Relaxed crystal structures

Hf5Ge3C (P63/mcm), relaxed in r2SCAN+rVV10:
{"group": "P6_3/mcm", "cell": {"a": 7.894, "c": 5.626}, "sites": [["Hf", "6g", 0.2306, 0, 0.25], ["C", "2b", 0, 0, 0], ["Hf", "4d", "1/3", "2/3", 0], ["Ge", "6g", 0.5968, 0, 0.25]]}

Hf5Si3C (P63/mcm), relaxed in r2SCAN+rVV10:
{"group": "P6_3/mcm", "cell": {"a": 7.819, "c": 5.564}, "sites": [["Hf", "6g", 0.2335, 0, 0.25], ["C", "2b", 0, 0, 0], ["Hf", "4d", "1/3", "2/3", 0], ["Si", "6g", 0.5957, 0, 0.25]]}

Hf3Nb2Ge3C (P63/mcm), relaxed in r2SCAN+rVV10:
{"group": "P6_3/mcm", "cell": {"a": 7.81, "c": 5.463}, "sites": [["Hf", "6g", 0.2352, 0, 0.25], ["C", "2b", 0, 0, 0], ["Nb", "4d", "1/3", "2/3", 0], ["Ge", "6g", 0.5949, 0, 0.25]]}

Hf3V2Si3C (P63/mcm), relaxed in r2SCAN+rVV10:
{"group": "P6_3/mcm", "cell": {"a": 7.608, "c": 5.15}, "sites": [["Hf", "6g", 0.2421, 0, 0.25], ["C", "2b", 0, 0, 0], ["V", "4d", "1/3", "2/3", 0], ["Si", "6g", 0.5898, 0, 0.25]]}

Hf5Si3N (I4/mcm), relaxed in r2SCAN+rVV10:
{"group": "I4/mcm", "cell": {"a": 6.944, "c": 12.615}, "sites": [["Hf", "4c", 0, 0, 0], ["Hf", "16l", 0.1621, 0.6621, 0.1469], ["Si", "4a", 0, 0, 0.25], ["Si", "8h", 0.3696, 0.8696, 0], ["N", "4b", 0, 0.5, 0.25]]}

Hf5Si3N (Cmcm), relaxed in r2SCAN+rVV10:
{"group": "Cmcm", "cell": {"a": 3.56, "b": 10.293, "c": 15.912}, "sites": [["Hf", "8f", 0, 0.1334, 0.0233], ["Hf", "8f", 0, 0.445, 0.1343], ["Hf", "4c", 0, 0.1455, 0.25], ["Si", "8f", 0, 0.7377, 0.1296], ["Si", "4c", 0, 0.8737, 0.25], ["N", "4b", 0, 0.5, 0]]}
